Relaxed structures from a DFT study of N on Si's site in free-standing monolayer MoSi2N4

They can include metastable forms and reference structures, such as a clean host or a free molecule. Learned potentials proposed many of the starting structures, and made any amorphous part.

A slab (Mo36N145Si71, charge +1, net moment 2 μB), relaxed in r2SCAN+rVV10:
252
Lattice="17.3378 0 0 -8.6689 15.015 0 0 0 23" pbc="T T F"
N 10.104 0.834 7.948
N 12.995 0.835 7.94
N 11.548 3.339 7.94
N 14.44 3.341 7.934
N -1.449 5.845 7.94
N 12.996 5.847 7.94
N -2.894 8.35 7.948
N 1.439 0.837 7.979
N 4.326 0.836 7.974
N 7.215 0.835 7.961
N 15.893 0.838 7.959
N -0.004 3.335 7.959
N 2.885 3.334 7.968
N 5.772 3.336 7.963
N 8.659 3.338 7.953
N 1.442 5.837 7.96
N 4.33 5.838 7.965
N 7.217 5.841 7.96
N 10.105 5.844 7.951
N -0.002 8.345 7.954
N 2.888 8.341 7.964
N 5.776 8.343 7.965
N 8.663 8.347 7.96
N 11.553 8.349 7.953
N -1.449 10.849 7.958
N 1.443 10.845 7.96
N 4.334 10.845 7.964
N 7.223 10.848 7.965
N -4.34 10.851 7.961
N 10.11 10.85 7.963
N -0.006 13.348 7.958
N 2.886 13.346 7.954
N 5.78 13.35 7.96
N -5.785 13.353 7.974
N -2.897 13.351 7.966
N 8.669 13.351 7.968
Si 8.661 1.669 8.442
Si 11.55 1.67 8.428
Si 14.44 1.672 8.423
Si -1.452 4.175 8.423
Si 1.441 4.169 8.449
Si 7.216 4.172 8.446
Si 10.104 4.174 8.435
Si 12.993 4.176 8.421
Si -2.896 6.68 8.428
Si -0.004 6.675 8.437
Si 8.661 6.677 8.445
Si 11.551 6.68 8.435
Si -4.339 9.182 8.442
Si -1.448 9.18 8.441
Si 1.443 9.177 8.447
Si 10.109 9.181 8.447
Si -2.894 11.682 8.45
Si -0.003 11.68 8.446
Si 2.888 11.679 8.447
Si -1.45 14.182 8.45
Si 1.44 14.181 8.441
Si 4.331 14.183 8.437
Si 7.224 14.185 8.449
Si -0.005 1.671 8.464
Si 2.884 1.669 8.467
Si 5.772 1.669 8.455
Si 4.329 4.17 8.454
Si 2.886 6.672 8.451
Si 5.774 6.675 8.452
Si 4.332 9.177 8.454
Si 7.22 9.18 8.453
Si -5.783 11.684 8.455
Si 5.778 11.681 8.451
Si 8.667 11.683 8.454
Si -7.228 14.185 8.467
Si -4.34 14.184 8.462
N -0.006 1.671 10.209
N 2.879 1.668 10.207
N 5.773 1.668 10.193
N 8.663 1.669 10.18
N 11.547 1.669 10.167
N 14.433 1.673 10.159
N -1.456 4.181 10.159
N 1.44 4.16 10.188
N 4.327 4.166 10.193
N 7.215 4.173 10.185
N 10.101 4.175 10.173
N 12.986 4.18 10.158
N -2.897 6.683 10.167
N -0.002 6.674 10.175
N 2.886 6.67 10.19
N 5.771 6.675 10.192
N 8.658 6.679 10.183
N 11.548 6.682 10.173
N -4.338 9.18 10.18
N -1.445 9.177 10.18
N 1.445 9.174 10.186
N 4.333 9.177 10.193
N 7.218 9.182 10.192
N 10.107 9.182 10.185
N -5.782 11.684 10.193
N -2.89 11.679 10.188
N 0.001 11.678 10.185
N 2.891 11.679 10.186
N 5.781 11.683 10.19
N 8.67 11.687 10.193
N -7.229 14.19 10.208
N -4.337 14.182 10.2
N -1.446 14.18 10.188
N 1.443 14.18 10.18
N 4.333 14.182 10.175
N 7.231 14.19 10.188
Mo 2.886 0.002 11.449
Mo 5.78 -0.001 11.434
Mo 8.67 0.001 11.424
Mo 11.557 0.003 11.416
Mo 14.444 0.008 11.41
Mo 4.328 2.499 11.442
Mo 7.221 2.504 11.425
Mo 10.108 2.506 11.415
Mo 12.986 2.512 11.397
Mo 15.865 2.518 11.403
Mo -0.009 5.004 11.409
Mo 2.883 4.999 11.43
Mo 5.772 5.005 11.431
Mo 8.66 5.009 11.421
Mo 11.545 5.012 11.408
Mo 14.431 5.015 11.397
Mo -1.449 7.507 11.416
Mo 1.44 7.503 11.425
Mo 4.327 7.507 11.436
Mo 7.216 7.512 11.431
Mo 10.106 7.512 11.421
Mo 12.997 7.511 11.415
Mo -2.89 10.008 11.424
Mo 0 10.008 11.425
Mo 2.889 10.01 11.43
Mo 5.776 10.016 11.436
Mo 8.665 10.016 11.432
Mo 11.556 10.011 11.425
Mo -7.225 12.52 11.442
Mo -4.333 12.512 11.434
Mo -1.443 12.511 11.428
Mo 1.447 12.513 11.425
Mo 4.335 12.518 11.426
Mo 7.226 12.521 11.43
Mo -0.003 0.009 11.458
Mo 1.435 2.5 11.457
N 14.421 1.69 12.626
N -1.478 4.182 12.626
N 12.987 4.18 12.642
N -0.075 1.711 12.748
N 2.886 1.662 12.694
N 5.789 1.67 12.67
N 8.674 1.671 12.662
N 11.559 1.674 12.654
N 1.434 4.165 12.656
N 4.329 4.168 12.675
N 7.222 4.173 12.667
N 10.108 4.175 12.656
N -2.895 6.67 12.654
N -0.008 6.663 12.657
N 2.876 6.663 12.675
N 5.772 6.674 12.674
N 8.663 6.677 12.665
N 11.551 6.676 12.656
N -4.334 9.17 12.662
N -1.444 9.169 12.663
N 1.443 9.171 12.667
N 4.329 9.178 12.676
N 7.22 9.182 12.674
N 10.111 9.177 12.667
N -5.776 11.669 12.67
N -2.884 11.672 12.669
N 0.005 11.675 12.666
N 2.892 11.682 12.667
N 5.781 11.695 12.676
N 8.668 11.684 12.675
N -7.22 14.187 12.694
N -4.327 14.176 12.68
N -1.437 14.179 12.669
N 1.451 14.183 12.663
N 4.339 14.192 12.658
N 7.223 14.193 12.656
N -0.225 1.798 14.155
Si 14.444 1.718 14.349
Si -1.491 4.149 14.349
Si 5.804 1.66 14.411
Si 8.685 1.667 14.401
Si 11.57 1.675 14.393
Si 1.433 4.06 14.379
Si 4.329 4.151 14.416
Si 7.222 4.17 14.406
Si 10.104 4.175 14.394
Si 12.974 4.187 14.379
Si 0.001 6.636 14.394
Si 2.872 6.632 14.417
Si -2.89 6.659 14.393
Si 5.771 6.67 14.414
Si 8.662 6.677 14.404
Si 11.55 6.679 14.394
Si -4.325 9.162 14.401
Si -1.433 9.157 14.402
Si 1.45 9.16 14.406
Si 4.335 9.175 14.416
Si 7.223 9.185 14.414
Si 10.113 9.178 14.406
Si -5.76 11.661 14.411
Si -2.873 11.665 14.41
Si 0.016 11.669 14.406
Si 2.906 11.681 14.406
Si 5.806 11.714 14.417
Si 8.683 11.693 14.416
Si -4.314 14.169 14.427
Si -1.425 14.173 14.41
Si 1.466 14.179 14.402
Si 4.367 14.198 14.395
Si 7.314 14.247 14.38
Si 2.896 1.612 14.463
Si -7.172 14.203 14.463
N 16.01 1.003 14.73
N -0.088 3.149 14.729
N 4.395 0.82 14.903
N 7.254 0.827 14.892
N 10.136 0.834 14.887
N 13.038 0.853 14.879
N 2.893 3.308 14.897
N 5.786 3.332 14.895
N 8.67 3.336 14.888
N 11.549 3.342 14.88
N 14.41 3.358 14.866
N -1.445 5.799 14.878
N 1.416 5.752 14.885
N 4.329 5.824 14.901
N 7.221 5.839 14.894
N 10.109 5.842 14.885
N 12.993 5.844 14.879
N -2.879 8.322 14.886
N 0.008 8.309 14.886
N 2.888 8.316 14.896
N 5.779 8.341 14.901
N 8.667 8.344 14.894
N 11.559 8.341 14.888
N -4.314 10.821 14.892
N -1.426 10.826 14.891
N 1.462 10.834 14.891
N 10.121 10.841 14.895
N 4.355 10.858 14.896
N 7.234 10.856 14.901
N -5.737 13.301 14.903
N -2.86 13.329 14.897
N 0.025 13.339 14.891
N 2.921 13.355 14.886
N 5.84 13.415 14.886
N 8.695 13.359 14.897
N 1.617 0.735 15.066

A slab (Mo36N145Si71, net moment 1 μB), relaxed in r2SCAN+rVV10:
252
Lattice="17.3378 0 0 -8.6689 15.015 0 0 0 23" pbc="T T F"
N 10.104 0.834 7.938
N 12.996 0.835 7.931
N 8.659 3.338 7.943
N 11.548 3.339 7.93
N 14.44 3.341 7.925
N -1.449 5.845 7.931
N 10.105 5.844 7.941
N 12.996 5.847 7.93
N -2.894 8.35 7.938
N -0.002 8.345 7.945
N 11.552 8.349 7.943
N -1.449 10.849 7.948
N -0.006 13.348 7.948
N 2.886 13.346 7.945
N 1.439 0.837 7.972
N 4.326 0.836 7.966
N 7.215 0.835 7.951
N 15.893 0.838 7.951
N -0.004 3.335 7.951
N 2.885 3.334 7.96
N 5.772 3.336 7.954
N 1.442 5.837 7.952
N 4.33 5.838 7.956
N 7.217 5.841 7.951
N 2.888 8.341 7.955
N 5.776 8.343 7.956
N 8.663 8.347 7.951
N 1.443 10.845 7.95
N 4.334 10.845 7.955
N 7.223 10.848 7.956
N -4.34 10.852 7.951
N 10.11 10.85 7.954
N 5.78 13.35 7.952
N -5.786 13.353 7.966
N -2.897 13.351 7.956
N 8.669 13.352 7.96
Si 8.661 1.669 8.44
Si 11.549 1.67 8.427
Si 14.44 1.672 8.422
Si -1.452 4.175 8.422
Si 1.441 4.169 8.449
Si 7.216 4.172 8.445
Si 10.104 4.174 8.433
Si 12.993 4.177 8.419
Si -2.896 6.68 8.427
Si -0.004 6.675 8.436
Si 8.661 6.678 8.443
Si 11.551 6.68 8.433
Si -4.339 9.182 8.44
Si -1.448 9.18 8.44
Si 1.443 9.177 8.446
Si 10.108 9.182 8.445
Si -2.894 11.682 8.448
Si -0.003 11.68 8.445
Si 2.888 11.679 8.446
Si -1.45 14.182 8.448
Si 1.44 14.181 8.44
Si 4.331 14.183 8.436
Si 7.224 14.185 8.449
Si -0.005 1.671 8.464
Si 2.884 1.669 8.467
Si 5.773 1.669 8.454
Si 4.329 4.169 8.454
Si 2.887 6.672 8.45
Si 5.774 6.675 8.452
Si 4.332 9.177 8.453
Si 7.22 9.18 8.452
Si -5.783 11.684 8.454
Si 5.779 11.681 8.45
Si 8.667 11.683 8.454
Si -7.228 14.185 8.467
Si -4.34 14.184 8.461
N -0.006 1.672 10.205
N 2.878 1.668 10.204
N 5.773 1.668 10.188
N 8.663 1.669 10.174
N 11.546 1.669 10.161
N 14.434 1.673 10.154
N -1.456 4.181 10.154
N 1.44 4.16 10.184
N 4.327 4.165 10.188
N 7.215 4.173 10.179
N 10.101 4.175 10.167
N 12.987 4.18 10.153
N -2.897 6.683 10.161
N -0.002 6.674 10.17
N 2.886 6.67 10.185
N 5.771 6.675 10.186
N 8.658 6.679 10.178
N 11.548 6.682 10.167
N -4.338 9.181 10.174
N -1.445 9.177 10.174
N 1.445 9.174 10.18
N 4.333 9.177 10.188
N 7.218 9.182 10.186
N 10.107 9.182 10.179
N -5.782 11.684 10.188
N -2.89 11.68 10.182
N 0.001 11.678 10.179
N 2.891 11.679 10.18
N 5.781 11.683 10.185
N 8.67 11.687 10.188
N -7.229 14.191 10.204
N -4.337 14.182 10.195
N -1.446 14.18 10.182
N 1.443 14.18 10.174
N 4.333 14.182 10.17
N 7.231 14.19 10.184
Mo 2.888 0.001 11.448
Mo 5.781 -0.001 11.432
Mo 8.67 0 11.421
Mo 11.557 0.003 11.413
Mo 14.444 0.008 11.407
Mo 4.328 2.498 11.44
Mo 7.222 2.504 11.423
Mo 10.107 2.506 11.412
Mo 12.986 2.512 11.394
Mo 15.865 2.518 11.401
Mo -0.009 5.005 11.407
Mo 2.883 5 11.428
Mo 5.772 5.005 11.429
Mo 8.66 5.009 11.419
Mo 11.545 5.012 11.405
Mo 14.431 5.015 11.394
Mo -1.449 7.507 11.413
Mo 1.44 7.504 11.423
Mo 4.327 7.507 11.434
Mo 7.216 7.512 11.429
Mo 10.106 7.513 11.419
Mo 12.997 7.511 11.412
Mo -2.89 10.009 11.421
Mo 0 10.008 11.422
Mo 2.888 10.011 11.427
Mo 5.776 10.016 11.434
Mo 8.666 10.016 11.429
Mo 11.556 10.011 11.423
Mo -7.224 12.52 11.44
Mo -4.333 12.512 11.432
Mo -1.443 12.511 11.426
Mo 1.446 12.513 11.422
Mo 4.335 12.518 11.423
Mo 7.226 12.52 11.428
Mo -0.003 0.01 11.457
Mo 1.435 2.5 11.457
N 14.421 1.69 12.625
N -1.478 4.183 12.625
N 12.987 4.18 12.641
N -0.074 1.711 12.75
N 2.887 1.661 12.697
N 5.789 1.669 12.671
N 8.674 1.671 12.663
N 11.559 1.674 12.653
N 1.434 4.166 12.657
N 4.329 4.168 12.676
N 7.222 4.173 12.668
N 10.108 4.175 12.656
N -2.895 6.67 12.653
N -0.008 6.664 12.658
N 2.876 6.663 12.676
N 5.772 6.674 12.675
N 8.663 6.677 12.666
N 11.551 6.676 12.656
N -4.334 9.17 12.663
N -1.444 9.169 12.663
N 1.443 9.172 12.668
N 4.329 9.179 12.677
N 7.22 9.182 12.675
N 10.111 9.176 12.668
N -5.775 11.669 12.671
N -2.884 11.672 12.67
N 0.005 11.675 12.667
N 2.892 11.682 12.668
N 5.781 11.695 12.676
N 8.669 11.684 12.676
N -7.219 14.186 12.697
N -4.326 14.176 12.681
N -1.437 14.179 12.67
N 1.451 14.183 12.663
N 4.339 14.192 12.658
N 7.222 14.192 12.656
N -0.225 1.798 14.155
Si 14.443 1.719 14.344
Si -1.491 4.15 14.344
Si 5.804 1.66 14.408
Si 8.685 1.667 14.398
Si 11.57 1.676 14.389
Si 1.434 4.061 14.376
Si 4.328 4.151 14.413
Si 7.221 4.17 14.403
Si 10.104 4.176 14.39
Si 12.974 4.188 14.374
Si 0.001 6.637 14.39
Si 2.872 6.632 14.414
Si -2.89 6.66 14.389
Si 5.771 6.67 14.411
Si 8.661 6.678 14.401
Si 11.549 6.679 14.39
Si -4.325 9.162 14.398
Si -1.433 9.158 14.398
Si 1.45 9.16 14.403
Si 4.335 9.175 14.413
Si 7.223 9.185 14.411
Si 10.113 9.178 14.403
Si -5.759 11.661 14.408
Si -2.873 11.665 14.407
Si 0.016 11.669 14.402
Si 2.906 11.681 14.403
Si 5.806 11.714 14.413
Si 8.683 11.693 14.413
Si -4.314 14.169 14.424
Si -1.425 14.173 14.407
Si 1.466 14.179 14.398
Si 4.367 14.198 14.39
Si 7.314 14.245 14.376
Si 2.895 1.611 14.461
Si -7.171 14.205 14.461
N 16.009 1.003 14.733
N -0.088 3.151 14.732
N 4.396 0.819 14.907
N 7.254 0.828 14.897
N 10.136 0.835 14.89
N 13.037 0.854 14.881
N 2.892 3.308 14.902
N 5.786 3.332 14.9
N 8.67 3.336 14.892
N 11.549 3.342 14.883
N 14.41 3.359 14.868
N -1.445 5.8 14.881
N 1.416 5.753 14.89
N 4.329 5.824 14.906
N 7.221 5.839 14.899
N 10.108 5.842 14.889
N 12.993 5.844 14.883
N -2.879 8.322 14.89
N 0.008 8.31 14.891
N 2.888 8.316 14.901
N 5.779 8.342 14.906
N 8.667 8.344 14.899
N 11.559 8.341 14.892
N -4.314 10.821 14.897
N -1.426 10.826 14.896
N 1.462 10.834 14.896
N 10.121 10.841 14.9
N 4.355 10.858 14.901
N 7.234 10.856 14.906
N -5.736 13.301 14.907
N -2.86 13.329 14.903
N 0.025 13.339 14.896
N 2.921 13.356 14.891
N 5.84 13.415 14.89
N 8.695 13.359 14.902
N 1.621 0.732 15.075

A slab (Mo36N145Si71, net moment 1 μB), relaxed in HSE06:
252
Lattice="17.2989 0 0 -8.6494 14.9813 0 0 0 23" pbc="T T F"
N 12.966 0.833 7.948
N 11.521 3.332 7.947
N 14.407 3.334 7.941
N -1.446 5.832 7.948
N 12.966 5.834 7.947
N 1.436 0.836 7.989
N 4.316 0.835 7.983
N 7.199 0.833 7.968
N 10.081 0.832 7.956
N 15.857 0.837 7.968
N -0.004 3.327 7.968
N 2.879 3.327 7.977
N 5.759 3.329 7.971
N 8.64 3.331 7.961
N 1.439 5.824 7.968
N 4.321 5.825 7.973
N 7.201 5.828 7.968
N 10.082 5.831 7.959
N -2.888 8.331 7.956
N -0.002 8.326 7.961
N 2.882 8.323 7.972
N 5.763 8.325 7.974
N 8.644 8.328 7.968
N 11.526 8.331 7.961
N -4.33 10.827 7.968
N -1.445 10.824 7.965
N 1.44 10.821 7.967
N 4.324 10.821 7.972
N 7.207 10.824 7.973
N 10.088 10.826 7.971
N -5.773 13.323 7.983
N -2.89 13.321 7.973
N -0.006 13.318 7.965
N 2.879 13.317 7.962
N 5.767 13.32 7.968
N 8.65 13.322 7.977
Si 11.523 1.667 8.445
Si 14.408 1.669 8.44
Si -1.449 4.166 8.44
Si 12.964 4.167 8.437
Si -2.889 6.665 8.445
Si -0.005 1.667 8.482
Si 2.877 1.666 8.485
Si 5.76 1.666 8.473
Si 8.641 1.666 8.459
Si 1.437 4.159 8.467
Si 4.32 4.16 8.472
Si 7.2 4.163 8.464
Si 10.081 4.165 8.452
Si -0.004 6.661 8.453
Si 2.88 6.658 8.468
Si 5.761 6.66 8.47
Si 8.642 6.663 8.462
Si 11.525 6.665 8.452
Si -4.33 9.162 8.459
Si -1.445 9.159 8.458
Si 1.439 9.156 8.464
Si 4.322 9.157 8.471
Si 7.204 9.159 8.47
Si 10.086 9.161 8.464
Si -5.771 11.657 8.472
Si -2.887 11.656 8.467
Si -0.003 11.654 8.463
Si 2.881 11.653 8.464
Si 5.765 11.655 8.468
Si 8.648 11.657 8.472
Si 1.436 14.15 8.458
Si -7.212 14.154 8.485
Si -4.33 14.152 8.479
Si -1.447 14.151 8.467
Si 4.321 14.151 8.454
Si 7.208 14.154 8.467
N -0.006 1.668 10.223
N 2.872 1.664 10.222
N 5.76 1.664 10.206
N 8.644 1.665 10.193
N 11.52 1.666 10.179
N 14.401 1.67 10.172
N -1.453 4.172 10.172
N 1.437 4.15 10.202
N 4.318 4.156 10.206
N 7.199 4.164 10.198
N 10.078 4.166 10.186
N 12.957 4.171 10.17
N -2.891 6.669 10.179
N -0.002 6.66 10.188
N 2.88 6.655 10.203
N 5.758 6.66 10.205
N 8.639 6.665 10.197
N 11.522 6.667 10.186
N -4.328 9.16 10.193
N -1.442 9.157 10.192
N 1.442 9.154 10.198
N 4.323 9.156 10.206
N 7.202 9.162 10.205
N 10.084 9.162 10.198
N -5.769 11.658 10.206
N -2.884 11.654 10.2
N 0.001 11.652 10.197
N 2.884 11.653 10.198
N 5.767 11.657 10.203
N 8.651 11.661 10.206
N -1.443 14.149 10.201
N 1.44 14.149 10.192
N -7.213 14.159 10.222
N -4.328 14.151 10.213
N 4.322 14.151 10.188
N 7.215 14.158 10.202
Mo 5.768 -0.001 11.437
Mo 8.65 0.001 11.426
Mo 11.531 0.003 11.418
Mo 14.411 0.008 11.411
Mo 4.318 2.493 11.444
Mo 7.205 2.498 11.429
Mo 10.085 2.5 11.418
Mo 12.957 2.506 11.398
Mo 15.83 2.512 11.406
Mo -0.009 4.994 11.411
Mo 2.877 4.989 11.432
Mo 5.759 4.993 11.435
Mo 8.641 4.998 11.424
Mo 11.52 5.001 11.41
Mo 14.399 5.004 11.398
Mo -1.446 7.491 11.418
Mo 1.437 7.487 11.428
Mo 4.318 7.49 11.438
Mo 7.2 7.495 11.434
Mo 10.083 7.496 11.424
Mo 12.968 7.495 11.418
Mo -2.883 9.987 11.426
Mo 0 9.986 11.427
Mo 2.882 9.988 11.432
Mo 5.763 9.994 11.438
Mo 8.646 9.994 11.434
Mo 11.53 9.989 11.428
Mo -7.207 12.492 11.444
Mo -4.323 12.484 11.437
Mo -1.44 12.483 11.431
Mo 1.443 12.485 11.427
Mo 4.325 12.49 11.428
Mo 7.209 12.493 11.432
Mo -0.004 0.01 11.461
Mo 2.881 0.001 11.452
Mo 1.431 2.495 11.461
N 11.533 1.671 12.645
N 14.388 1.687 12.616
N -1.475 4.174 12.616
N 1.431 4.158 12.647
N 10.085 4.166 12.648
N 12.959 4.17 12.633
N -0.008 6.649 12.649
N -2.888 6.655 12.645
N 11.526 6.661 12.648
N 4.329 14.16 12.649
N 7.205 14.16 12.647
N -0.074 1.707 12.743
N 2.88 1.658 12.687
N 5.775 1.665 12.663
N 8.654 1.667 12.655
N 4.319 4.159 12.668
N 7.206 4.163 12.66
N 2.869 6.648 12.667
N 5.759 6.659 12.667
N 8.644 6.662 12.658
N -4.324 9.15 12.655
N -1.441 9.149 12.655
N 1.439 9.151 12.659
N 4.319 9.158 12.669
N 7.204 9.161 12.667
N 10.088 9.156 12.66
N -5.763 11.644 12.663
N -2.877 11.646 12.662
N 0.005 11.649 12.659
N 2.885 11.656 12.659
N 5.768 11.669 12.667
N 8.649 11.659 12.667
N -4.317 14.144 12.673
N -1.434 14.147 12.662
N -7.204 14.155 12.687
N 1.448 14.151 12.655
N -0.223 1.793 14.146
Si 14.415 1.715 14.334
Si -1.486 4.137 14.334
Si 2.888 1.609 14.449
Si 5.79 1.656 14.4
Si 8.666 1.663 14.39
Si 11.546 1.672 14.38
Si 1.428 4.049 14.365
Si 4.318 4.142 14.404
Si 7.205 4.161 14.395
Si 10.081 4.166 14.382
Si 12.945 4.178 14.366
Si -2.883 6.643 14.38
Si 0.001 6.621 14.381
Si 2.864 6.616 14.404
Si 5.757 6.655 14.403
Si 8.642 6.663 14.393
Si 11.524 6.664 14.382
Si -4.315 9.142 14.39
Si -1.43 9.137 14.389
Si 1.447 9.139 14.394
Si 4.325 9.155 14.405
Si 7.206 9.165 14.403
Si 10.09 9.158 14.395
Si -5.747 11.636 14.4
Si -2.867 11.639 14.398
Si 0.016 11.643 14.394
Si 2.9 11.655 14.394
Si 5.793 11.689 14.405
Si 8.663 11.668 14.404
Si -4.305 14.137 14.415
Si -1.422 14.141 14.398
Si 1.463 14.148 14.389
Si -7.157 14.173 14.449
Si 4.358 14.166 14.381
Si 7.299 14.217 14.365
N 15.988 1.009 14.71
N -0.088 3.128 14.71
N 4.382 0.818 14.901
N 7.237 0.826 14.89
N 10.114 0.833 14.883
N 13.012 0.852 14.874
N 2.884 3.3 14.895
N 5.772 3.324 14.893
N 8.65 3.329 14.886
N 11.524 3.335 14.876
N 14.379 3.35 14.861
N 1.411 5.737 14.881
N -1.44 5.783 14.873
N 4.318 5.811 14.899
N 7.204 5.826 14.892
N 10.086 5.829 14.882
N 12.965 5.831 14.876
N -2.872 8.302 14.883
N 0.008 8.29 14.883
N 2.881 8.297 14.893
N 5.766 8.323 14.899
N 8.647 8.326 14.892
N 11.533 8.322 14.885
N -4.305 10.798 14.89
N -1.423 10.802 14.889
N 1.459 10.81 14.888
N 4.346 10.835 14.893
N 7.218 10.833 14.899
N 10.098 10.818 14.893
N -5.725 13.274 14.9
N -2.854 13.3 14.895
N 0.025 13.309 14.889
N 2.915 13.326 14.883
N 8.675 13.331 14.894
N 5.828 13.388 14.882
N 1.604 0.739 15.059
